Relaxed crystal structures

KBaYS3 (C2/m), relaxed in r2SCAN:
{"group": "C2/m", "cell": {"a": 7.401, "b": 12.615, "c": 7.667, "beta": 109.09}, "sites": [["Y", "4g", 0, 0.1688, 0], ["Ba", "2b", 0, 0.5, 0], ["Ba", "2c", 0, 0, 0.5], ["K", "4h", 0, 0.6599, 0.5], ["S", "4i", 0.205, 0, 0.2117], ["S", "8j", 0.2599, 0.32, 0.2146]]}

RbBaYSe3 (C2/m), relaxed in r2SCAN:
{"group": "C2/m", "cell": {"a": 7.747, "b": 13.151, "c": 8.075, "beta": 108.25}, "sites": [["Y", "4g", 0, 0.1686, 0], ["Ba", "2b", 0, 0.5, 0], ["Ba", "2c", 0, 0, 0.5], ["Rb", "4h", 0, 0.6574, 0.5], ["Se", "4i", 0.2003, 0, 0.2083], ["Se", "8j", 0.2577, 0.3222, 0.2117]]}

K2BaYSe3Br (P21/m), relaxed in r2SCAN:
{"group": "P2_1/m", "cell": {"a": 11.571, "b": 4.4, "c": 10.87, "beta": 109.97}, "sites": [["Y", "2e", 0.0622, 0.75, 0.1822], ["Ba", "2e", 0.1825, 0.25, 0.5642], ["K", "2e", 0.431, 0.25, 0.3172], ["K", "2e", 0.6971, 0.25, 0.0456], ["Se", "2e", 0.15, 0.25, 0.0627], ["Se", "2e", 0.9508, 0.25, 0.2927], ["Se", "2e", 0.2761, 0.75, 0.4114], ["Br", "2e", 0.4338, 0.25, 0.8161]]}

K2BaYSe3I (P21/m), relaxed in r2SCAN:
{"group": "P2_1/m", "cell": {"a": 12.012, "b": 4.436, "c": 10.97, "beta": 108.95}, "sites": [["Y", "2e", 0.0564, 0.75, 0.1803], ["Ba", "2e", 0.1738, 0.25, 0.5578], ["K", "2e", 0.4065, 0.25, 0.3134], ["K", "2e", 0.7112, 0.25, 0.0461], ["Se", "2e", 0.1426, 0.25, 0.062], ["Se", "2e", 0.9498, 0.25, 0.2924], ["Se", "2e", 0.2588, 0.75, 0.4027], ["I", "2e", 0.4365, 0.25, 0.8115]]}

RbKBaYSe3I (P21/m), relaxed in r2SCAN:
{"group": "P2_1/m", "cell": {"a": 12.189, "b": 4.46, "c": 11.008, "beta": 109.84}, "sites": [["Y", "2e", 0.0559, 0.75, 0.1813], ["Ba", "2e", 0.1708, 0.25, 0.5604], ["Rb", "2e", 0.4171, 0.25, 0.3207], ["K", "2e", 0.7143, 0.25, 0.0412], ["Se", "2e", 0.1408, 0.25, 0.0644], ["Se", "2e", 0.9504, 0.25, 0.2909], ["Se", "2e", 0.2556, 0.75, 0.4081], ["I", "2e", 0.4291, 0.25, 0.8192]]}

K4Ba2Y2Se6IBr (Pm), relaxed in r2SCAN:
{"group": "Pm", "cell": {"a": 11.769, "b": 4.418, "c": 10.93, "beta": 109.58}, "sites": [["Y", "1b", 0.059, 0.5, 0.181], ["Y", "1a", 0.9392, 0, 0.8179], ["Ba", "1a", 0.1761, 0, 0.5583], ["Ba", "1b", 0.8191, 0.5, 0.4362], ["K", "1a", 0.4262, 0, 0.3161], ["K", "1b", 0.5813, 0.5, 0.6802], ["K", "1a", 0.7048, 0, 0.0535], ["K", "1b", 0.2955, 0.5, 0.9628], ["Se", "1a", 0.1447, 0, 0.0626], ["Se", "1b", 0.8521, 0.5, 0.9373], ["Se", "1a", 0.95, 0, 0.2926], ["Se", "1b", 0.0486, 0.5, 0.7071], ["Se", "1b", 0.2691, 0.5, 0.4057], ["Se", "1a", 0.7308, 0, 0.5898], ["I", "1a", 0.4364, 0, 0.819], ["Br", "1b", 0.5669, 0.5, 0.19]]}

K8Ba4Y4Se11SI3Br (Pm), relaxed in r2SCAN:
{"group": "Pm", "cell": {"a": 23.77, "b": 4.413, "c": 10.91, "beta": 109.2}, "sites": [["Y", "1b", 0.0285, 0.5, 0.177], ["Y", "1a", 0.4615, 0, 0.8133], ["Ba", "1a", 0.0864, 0, 0.5555], ["Ba", "1b", 0.4028, 0.5, 0.4326], ["K", "1a", 0.2098, 0, 0.314], ["K", "1b", 0.2845, 0.5, 0.6794], ["K", "1a", 0.3462, 0, 0.0507], ["K", "1b", 0.1424, 0.5, 0.9698], ["S", "1a", 0.0664, 0, 0.0629], ["Se", "1b", 0.4184, 0.5, 0.9331], ["Se", "1a", 0.4675, 0, 0.289], ["Se", "1b", 0.0258, 0.5, 0.7106], ["Se", "1b", 0.1325, 0.5, 0.4013], ["Se", "1a", 0.3585, 0, 0.5866], ["I", "1a", 0.2125, 0, 0.8212], ["Br", "1b", 0.2784, 0.5, 0.1876], ["Y", "1b", 0.5206, 0.5, 0.1753], ["Y", "1a", 0.9724, 0, 0.8241], ["Ba", "1a", 0.5801, 0, 0.5555], ["Ba", "1b", 0.9116, 0.5, 0.4424], ["K", "1a", 0.6982, 0, 0.3111], ["K", "1b", 0.7939, 0.5, 0.6857], ["K", "1a", 0.8528, 0, 0.0455], ["K", "1b", 0.638, 0.5, 0.9499], ["Se", "1a", 0.5635, 0, 0.0556], ["Se", "1b", 0.9268, 0.5, 0.9384], ["Se", "1a", 0.974, 0, 0.2915], ["Se", "1b", 0.5158, 0.5, 0.7019], ["Se", "1b", 0.6231, 0.5, 0.3992], ["Se", "1a", 0.8692, 0, 0.5987], ["I", "1a", 0.7135, 0, 0.8092], ["I", "1b", 0.7778, 0.5, 0.1873]]}

K8Ba4Y4Se11SI3Br (Pm), relaxed in r2SCAN:
{"group": "Pm", "cell": {"a": 11.875, "b": 8.827, "c": 10.921, "beta": 109.29}, "sites": [["Y", "2c", 0.057, 0.2451, 0.178], ["Y", "1a", 0.9421, 0, 0.8218], ["Y", "1b", 0.9403, 0.5, 0.8185], ["Ba", "1a", 0.1793, 0, 0.563], ["Ba", "1b", 0.1722, 0.5, 0.5562], ["Ba", "2c", 0.8232, 0.2498, 0.4412], ["K", "1a", 0.408, 0, 0.3117], ["K", "1b", 0.4118, 0.5, 0.3159], ["K", "2c", 0.5792, 0.2451, 0.6826], ["K", "1a", 0.7012, 0, 0.0363], ["K", "1b", 0.7098, 0.5, 0.0446], ["K", "2c", 0.287, 0.2388, 0.953], ["S", "1a", 0.1333, 0, 0.0608], ["Se", "1b", 0.1436, 0.5, 0.0609], ["Se", "2c", 0.8535, 0.25, 0.9366], ["Se", "1a", 0.9487, 0, 0.2921], ["Se", "1b", 0.9489, 0.5, 0.2907], ["Se", "2c", 0.0488, 0.249, 0.7074], ["Se", "2c", 0.2629, 0.249, 0.4043], ["Se", "1a", 0.7351, 0, 0.5962], ["Se", "1b", 0.7326, 0.5, 0.5949], ["Br", "1a", 0.4299, 0, 0.8084], ["I", "1b", 0.4322, 0.5, 0.8154], ["I", "2c", 0.5612, 0.2488, 0.1834]]}

K8Ba4Y4Se11SI3Br (P21/m), relaxed in r2SCAN:
{"group": "P2_1/m", "cell": {"a": 47.594, "b": 4.415, "c": 10.907, "beta": 109.13}, "sites": [["Y", "2e", 0.1048, 0.25, 0.8159], ["Y", "2e", 0.1332, 0.75, 0.1687], ["Y", "2e", 0.3588, 0.25, 0.8168], ["Y", "2e", 0.3875, 0.75, 0.178], ["Ba", "2e", 0.0759, 0.75, 0.4342], ["Ba", "2e", 0.1635, 0.25, 0.5514], ["Ba", "2e", 0.329, 0.75, 0.4377], ["Ba", "2e", 0.4173, 0.25, 0.557], ["K", "2e", 0.0166, 0.75, 0.6859], ["K", "2e", 0.0482, 0.25, 0.0358], ["K", "2e", 0.2223, 0.25, 0.3077], ["K", "2e", 0.1927, 0.75, 0.9469], ["K", "2e", 0.2701, 0.75, 0.682], ["K", "2e", 0.2998, 0.25, 0.0421], ["K", "2e", 0.4763, 0.25, 0.3131], ["K", "2e", 0.4464, 0.75, 0.9528], ["S", "2e", 0.0858, 0.75, 0.931], ["Se", "2e", 0.1069, 0.25, 0.2838], ["Se", "2e", 0.0533, 0.25, 0.589], ["Se", "2e", 0.1557, 0.25, 0.0538], ["Se", "2e", 0.1319, 0.75, 0.701], ["Se", "2e", 0.1845, 0.75, 0.394], ["Se", "2e", 0.337, 0.75, 0.9354], ["Se", "2e", 0.3605, 0.25, 0.2899], ["Se", "2e", 0.3075, 0.25, 0.5935], ["Se", "2e", 0.4093, 0.25, 0.0595], ["Se", "2e", 0.3858, 0.75, 0.7049], ["Se", "2e", 0.4389, 0.75, 0.4014], ["Br", "2e", 0.0164, 0.75, 0.18], ["I", "2e", 0.2302, 0.25, 0.8054], ["I", "2e", 0.2623, 0.75, 0.1837], ["I", "2e", 0.4839, 0.25, 0.8113]]}

K8Ba4Y4Se11SI3Br (P21/m), relaxed in r2SCAN:
{"group": "P2_1/m", "cell": {"a": 44.65, "b": 4.423, "c": 10.828, "beta": 97.66}, "sites": [["Y", "2e", 0.0732, 0.25, 0.8701], ["Y", "2e", 0.1028, 0.75, 0.1961], ["Y", "2e", 0.2528, 0.25, 0.9296], ["Y", "2e", 0.2834, 0.75, 0.2649], ["Ba", "2e", 0.0436, 0.75, 0.5047], ["Ba", "2e", 0.1338, 0.25, 0.5622], ["Ba", "2e", 0.222, 0.75, 0.5657], ["Ba", "2e", 0.3127, 0.25, 0.6207], ["K", "2e", 0.0134, 0.25, 0.1478], ["K", "2e", 0.1647, 0.75, 0.909], ["K", "2e", 0.1917, 0.25, 0.2197], ["K", "2e", 0.3428, 0.75, 0.9773], ["K", "2e", 0.372, 0.25, 0.3092], ["K", "2e", 0.4056, 0.75, 0.6458], ["K", "2e", 0.4465, 0.25, 0.987], ["K", "2e", 0.4821, 0.75, 0.3357], ["S", "2e", 0.0545, 0.75, 0.004], ["Se", "2e", 0.0769, 0.25, 0.336], ["Se", "2e", 0.0201, 0.25, 0.688], ["Se", "2e", 0.1249, 0.25, 0.059], ["Se", "2e", 0.0997, 0.75, 0.7291], ["Se", "2e", 0.1566, 0.75, 0.3797], ["Se", "2e", 0.2318, 0.75, 0.0704], ["Se", "2e", 0.2561, 0.25, 0.4003], ["Se", "2e", 0.1991, 0.25, 0.7481], ["Se", "2e", 0.3048, 0.25, 0.1235], ["Se", "2e", 0.2791, 0.75, 0.7908], ["Se", "2e", 0.3358, 0.75, 0.4471], ["Br", "2e", 0.3761, 0.25, 0.8119], ["I", "2e", 0.4117, 0.75, 0.1516], ["I", "2e", 0.4443, 0.25, 0.4928], ["I", "2e", 0.4816, 0.75, 0.8251]]}
